Relaxed structures: Pnnm RuSb2(010) on R3m InGaZnO4(11-20)

5 cells of RuSb2(010) on 2 of InGaZnO4(11-20), with [10-2] along [1-10-1]; the film is strained by +4.0% and −0.9% in the plane and −1.1% along its normal. The learned potential PET-MAD placed the film on the substrate, for up to three pairs of terminations. DFT then relaxed up to 6 Å on each side of the interface, with the rest of the substrate held and the rest of the film rigid, and the same atoms of each slab alone.

The interface (22 Ga, 22 In, 88 O, 35 Ru, 70 Sb and 22 Zn atoms), relaxed in r2SCAN+rVV10:
259
Lattice="1.911 8.5737 0 -11.4659 0 0 0 0 53.76" pbc="T T F"
O -7.577 4.18 6.752
O -1.844 4.18 6.752
O -7.63 7.833 6.782
O -1.897 7.833 6.782
O -5.42 2.14 6.862
O 0.313 2.14 6.862
O -9.683 5.733 6.895
O -3.95 5.733 6.895
In -9.531 3.436 7.01
In -3.798 3.436 7.01
Ga -7.837 6.018 7.024
Ga -2.104 6.018 7.024
Zn -11.1 0.28 7.121
Zn -5.367 0.28 7.121
O -8.553 2 8.423
O -2.82 2 8.423
In -6.665 3.05 8.424
In -0.932 3.05 8.424
O -4.706 8.067 8.391
O 1.027 8.067 8.391
Zn -6.638 8.566 8.405
Zn -0.905 8.566 8.405
Ga -4.809 6.088 8.504
Ga 0.924 6.088 8.504
O -6.696 6.097 8.568
O -0.963 6.097 8.568
O -4.853 4.138 8.736
O 0.88 4.138 8.736
O -7.678 4.095 10.146
O -1.945 4.095 10.146
O -7.597 8.072 10.117
O -1.864 8.072 10.117
O -5.755 1.94 10.153
O -0.022 1.94 10.153
In -9.554 2.963 10.18
In -3.821 2.963 10.18
Ga -7.65 6.053 10.184
Ga -1.917 6.053 10.184
O -9.55 6.177 10.162
O -3.817 6.177 10.162
Zn -9.534 8.552 10.173
Zn -3.801 8.552 10.173
Zn -8.599 0.006 11.809
Zn -2.867 0.006 11.809
O -8.599 1.974 11.809
O -2.867 1.974 11.809
In -6.688 3.033 11.809
In -0.956 3.033 11.809
O -10.51 4.107 11.809
O -4.777 4.107 11.809
O -6.688 6.074 11.809
Ga -4.777 6.055 11.809
O -0.956 6.074 11.809
Ga 0.956 6.055 11.809
O -4.777 8.024 11.809
O 0.956 8.024 11.809
Zn -5.733 0.006 13.464
Zn 0 0.006 13.464
O -5.733 1.974 13.464
O 0 1.974 13.464
In -9.555 3.033 13.464
In -3.822 3.033 13.464
O -7.644 4.107 13.464
O -1.911 4.107 13.464
O -9.555 6.074 13.464
Ga -7.644 6.055 13.464
O -3.822 6.074 13.464
Ga -1.911 6.055 13.464
O -7.644 8.024 13.464
O -1.911 8.024 13.464
Zn -8.599 0.006 15.119
Zn -2.867 0.006 15.119
O -8.599 1.974 15.119
O -2.867 1.974 15.119
In -6.688 3.033 15.119
In -0.956 3.033 15.119
O -10.51 4.107 15.119
O -4.777 4.107 15.119
O -6.688 6.074 15.119
Ga -4.777 6.055 15.119
O -0.956 6.074 15.119
Ga 0.956 6.055 15.119
O -4.777 8.024 15.119
O 0.956 8.024 15.119
Zn -5.733 0.006 16.774
Zn 0 0.006 16.774
O -5.733 1.974 16.774
O 0 1.974 16.774
In -9.555 3.033 16.774
In -3.822 3.033 16.774
O -7.644 4.107 16.774
O -1.911 4.107 16.774
O -9.555 6.074 16.774
Ga -7.644 6.055 16.774
O -3.822 6.074 16.774
Ga -1.911 6.055 16.774
O -7.644 8.024 16.774
O -1.911 8.024 16.774
Zn -8.599 0.006 18.429
Zn -2.867 0.006 18.429
O -8.599 1.974 18.429
O -2.867 1.974 18.429
In -6.688 3.033 18.429
In -0.956 3.033 18.429
O -10.51 4.107 18.429
O -4.777 4.107 18.429
O -6.688 6.074 18.429
Ga -4.777 6.055 18.429
O -0.956 6.074 18.429
Ga 0.956 6.055 18.429
O -4.777 8.024 18.429
O 0.956 8.024 18.429
Zn -5.702 0.001 20.031
Zn -11.423 0.052 20.021
In -3.803 3.057 20.047
Ga -1.903 6.061 20.043
O -5.702 1.951 20.052
O -0.006 2.009 20.101
In -9.565 3.084 20.112
O -7.614 4.093 20.087
O -1.89 4.105 20.143
O -9.537 6.016 20.074
Ga -7.634 6.025 20.119
O -3.81 6.036 20.057
O -7.641 7.985 20.087
O -1.897 8.056 20.106
O -0.848 6.138 21.582
O -8.723 1.893 21.671
O -2.837 2.043 21.74
In -6.779 2.805 21.689
O -4.895 4.072 21.673
Ga -4.812 6.034 21.697
O -4.774 8.015 21.652
O 1.007 8.037 21.667
Zn -6.666 8.522 21.736
Zn -2.784 0.059 21.754
In -0.88 3.05 21.837
Ga 1.052 6.046 21.764
O -6.718 6.164 21.847
O -10.443 4.12 21.868
Zn -11.271 0.058 23.129
Ga -1.892 6.209 23.128
In -3.973 3.054 23.221
O -7.68 3.82 23.208
O -3.725 6.096 23.203
Zn -3.664 8.242 23.242
O -5.737 1.684 23.331
O -9.315 6.397 23.355
O -0.131 1.901 23.457
O -1.695 7.998 23.505
O -9.337 0.092 23.609
In -9.579 2.861 23.593
O -1.38 4.506 23.577
Ga -7.368 5.552 23.578
Sb -6.162 1.281 25.403
Sb -6.883 8.085 25.423
Sb -0.71 4.554 25.471
Sb -9.589 6.291 25.454
Sb -3.285 2.697 25.741
Ru -7.176 5.665 26.096
Ru -4.57 7.289 26.141
Ru -4.002 0.248 26.221
Ru -9.793 3.846 26.152
Ru -0.787 2.215 26.262
Sb -10.031 1.38 27.134
Sb -7.465 3.231 27.102
Sb -4.778 4.805 27.055
Sb -2.16 6.469 27.111
Sb 0.445 8.367 27.073
Sb -5.112 8.167 28.532
Sb -4.359 1.27 28.578
Sb -1.608 3.006 28.601
Sb 1.032 4.763 28.56
Sb -7.778 6.482 28.558
Ru -6.743 2.1 29.404
Ru -4.077 3.8 29.434
Ru -1.401 5.497 29.43
Ru 1.264 7.255 29.413
Ru -9.399 0.38 29.453
Sb -0.364 1.142 30.381
Sb -9.155 2.857 30.381
Sb -6.479 4.571 30.381
Sb -3.804 6.286 30.381
Sb -1.129 8.001 30.381
Sb -6.095 1.145 31.845
Sb -3.419 2.859 31.845
Sb -0.744 4.574 31.845
Sb -9.534 6.289 31.845
Sb -6.859 8.004 31.845
Ru -3.684 0.372 32.767
Ru -1.009 2.087 32.767
Ru -9.8 3.801 32.767
Ru -7.124 5.516 32.767
Ru -4.449 7.231 32.767
Sb -10.062 1.317 33.691
Sb -7.387 3.032 33.691
Sb -4.711 4.746 33.691
Sb -2.036 6.461 33.691
Sb 0.639 8.176 33.691
Sb -4.329 1.317 35.156
Sb -1.653 3.032 35.156
Sb 1.022 4.747 35.156
Sb -7.768 6.461 35.156
Sb -5.093 8.176 35.156
Ru -9.417 0.372 36.079
Ru -6.742 2.087 36.079
Ru -4.067 3.802 36.079
Ru -1.391 5.516 36.079
Ru 1.284 7.231 36.079
Sb -0.364 1.142 37.002
Sb -9.155 2.857 37.002
Sb -6.479 4.571 37.002
Sb -3.804 6.286 37.002
Sb -1.129 8.001 37.002
Sb -6.095 1.145 38.467
Sb -3.419 2.859 38.467
Sb -0.744 4.574 38.467
Sb -9.534 6.289 38.467
Sb -6.859 8.004 38.467
Ru -3.684 0.372 39.389
Ru -1.009 2.087 39.389
Ru -9.8 3.801 39.389
Ru -7.124 5.516 39.389
Ru -4.449 7.231 39.389
Sb -10.062 1.317 40.313
Sb -7.387 3.032 40.313
Sb -4.711 4.746 40.313
Sb -2.036 6.461 40.313
Sb 0.639 8.176 40.313
Sb -4.329 1.317 41.778
Sb -1.653 3.032 41.778
Sb 1.022 4.747 41.778
Sb -7.768 6.461 41.778
Sb -5.093 8.176 41.778
Ru -9.412 0.365 42.704
Ru -6.737 2.08 42.704
Ru -4.061 3.795 42.704
Ru -1.386 5.51 42.704
Ru 1.29 7.224 42.704
Sb -0.348 1.139 43.581
Sb -9.139 2.853 43.581
Sb -6.464 4.568 43.581
Sb -3.788 6.283 43.581
Sb -1.113 7.998 43.581
Sb -6.079 1.129 45.139
Sb -3.404 2.843 45.139
Sb -0.728 4.558 45.139
Sb -9.519 6.273 45.139
Sb -6.843 7.988 45.139
Ru -3.63 0.296 45.875
Ru -0.955 2.011 45.875
Ru -9.745 3.726 45.875
Ru -7.07 5.441 45.875
Ru -4.394 7.155 45.875
Sb -10.1 1.35 46.959
Sb -7.425 3.064 46.959
Sb -4.749 4.779 46.959
Sb -2.074 6.494 46.959
Sb 0.602 8.209 46.959

The strained slab of Pnnm RuSb2(010) alone (35 Ru and 70 Sb atoms), relaxed in r2SCAN+rVV10:
105
Lattice="1.911 8.5737 0 -11.4659 0 0 0 0 35.84" pbc="T T F"
Sb -6.053 1.092 7.03
Sb -3.378 2.807 7.029
Sb -0.703 4.522 7.03
Sb -9.493 6.236 7.03
Sb -6.818 7.951 7.029
Ru -3.738 0.427 8.142
Ru -1.063 2.142 8.142
Ru -9.854 3.857 8.142
Ru -7.178 5.572 8.142
Ru -4.503 7.286 8.142
Sb -10.065 1.298 8.866
Sb -7.39 3.013 8.866
Sb -4.714 4.728 8.866
Sb -2.039 6.443 8.866
Sb 0.637 8.157 8.866
Sb -4.368 1.337 10.392
Sb -1.692 3.052 10.392
Sb 0.983 4.767 10.392
Sb -7.808 6.482 10.392
Sb -5.132 8.196 10.392
Ru -9.441 0.386 11.293
Ru -6.766 2.101 11.293
Ru -4.09 3.816 11.293
Ru -1.415 5.53 11.293
Ru 1.26 7.245 11.293
Sb -0.384 1.152 12.22
Sb -9.174 2.867 12.22
Sb -6.499 4.581 12.22
Sb -3.823 6.296 12.22
Sb -1.148 8.011 12.22
Sb -6.114 1.155 13.685
Sb -3.439 2.869 13.685
Sb -0.763 4.584 13.685
Sb -9.554 6.299 13.685
Sb -6.878 8.014 13.685
Ru -3.704 0.382 14.607
Ru -1.028 2.097 14.607
Ru -9.819 3.811 14.607
Ru -7.144 5.526 14.607
Ru -4.468 7.241 14.607
Sb -10.082 1.327 15.53
Sb -7.406 3.042 15.53
Sb -4.731 4.756 15.53
Sb -2.055 6.471 15.53
Sb 0.62 8.186 15.53
Sb -4.348 1.327 16.995
Sb -1.673 3.042 16.995
Sb 1.003 4.757 16.995
Sb -7.788 6.471 16.995
Sb -5.112 8.186 16.995
Ru -9.437 0.382 17.918
Ru -6.761 2.097 17.918
Ru -4.086 3.812 17.918
Ru -1.411 5.526 17.918
Ru 1.265 7.241 17.918
Sb -0.384 1.152 18.842
Sb -9.174 2.867 18.842
Sb -6.499 4.581 18.842
Sb -3.823 6.296 18.842
Sb -1.148 8.011 18.842
Sb -6.114 1.155 20.307
Sb -3.439 2.869 20.307
Sb -0.763 4.584 20.307
Sb -9.554 6.299 20.307
Sb -6.878 8.014 20.307
Ru -3.704 0.382 21.228
Ru -1.028 2.097 21.228
Ru -9.819 3.811 21.228
Ru -7.144 5.526 21.228
Ru -4.468 7.241 21.228
Sb -10.082 1.327 22.152
Sb -7.406 3.042 22.152
Sb -4.731 4.756 22.152
Sb -2.055 6.471 22.152
Sb 0.62 8.186 22.152
Sb -4.348 1.327 23.617
Sb -1.673 3.042 23.617
Sb 1.003 4.757 23.617
Sb -7.788 6.471 23.617
Sb -5.112 8.186 23.617
Ru -9.431 0.376 24.544
Ru -6.756 2.09 24.544
Ru -4.081 3.805 24.544
Ru -1.405 5.52 24.544
Ru 1.27 7.234 24.544
Sb -0.368 1.149 25.421
Sb -9.158 2.863 25.421
Sb -6.483 4.578 25.421
Sb -3.808 6.293 25.421
Sb -1.132 8.008 25.421
Sb -6.098 1.139 26.979
Sb -3.423 2.853 26.979
Sb -0.748 4.568 26.979
Sb -9.538 6.283 26.979
Sb -6.863 7.998 26.979
Ru -3.649 0.306 27.714
Ru -0.974 2.021 27.714
Ru -9.764 3.736 27.714
Ru -7.089 5.45 27.714
Ru -4.414 7.165 27.714
Sb -10.119 1.36 28.798
Sb -7.444 3.074 28.798
Sb -4.769 4.789 28.798
Sb -2.093 6.504 28.798
Sb 0.582 8.219 28.798
